Relaxed crystal structures

Ba2NiSi (Cmcm), relaxed in r2SCAN:
{"group": "Cmcm", "cell": {"a": 10.336, "b": 7.124, "c": 6.002}, "sites": [["Ba", "8g", 0.1639, 0.6823, 0.25], ["Ni", "4a", 0, 0, 0], ["Si", "4c", 0, 0.2453, 0.25]]}

Ba2NiP (Cmcm), relaxed in r2SCAN:
{"group": "Cmcm", "cell": {"a": 10.051, "b": 6.614, "c": 6.262}, "sites": [["Ba", "8g", 0.1706, 0.7005, 0.25], ["Ni", "4a", 0, 0, 0], ["P", "4c", 0, 0.2446, 0.25]]}

K2NiP (Cmcm), relaxed in r2SCAN:
{"group": "Cmcm", "cell": {"a": 9.869, "b": 11.043, "c": 4.044}, "sites": [["K", "8g", 0.1715, 0.3513, 0.25], ["Ni", "4c", 0, 0.0653, 0.25], ["P", "4c", 0, 0.8602, 0.25]]}

Ba2NiSi (P-6m2), relaxed in r2SCAN:
{"group": "P-6m2", "cell": {"a": 5.584, "c": 4.416}, "sites": [["Ba", "1a", 0, 0, 0], ["Ba", "1d", "1/3", "2/3", 0.5], ["Ni", "1e", "2/3", "1/3", 0], ["Si", "1f", "2/3", "1/3", 0.5]]}

Ba2NiP (Amm2), relaxed in r2SCAN:
{"group": "Amm2", "cell": {"a": 4.249, "b": 5.025, "c": 10.369}, "sites": [["Ba", "2a", 0, 0, 0.16], ["Ba", "2b", 0.5, 0, 0.8513], ["P", "2a", 0, 0, 0.4731], ["Ni", "2b", 0.5, 0, 0.5301]]}
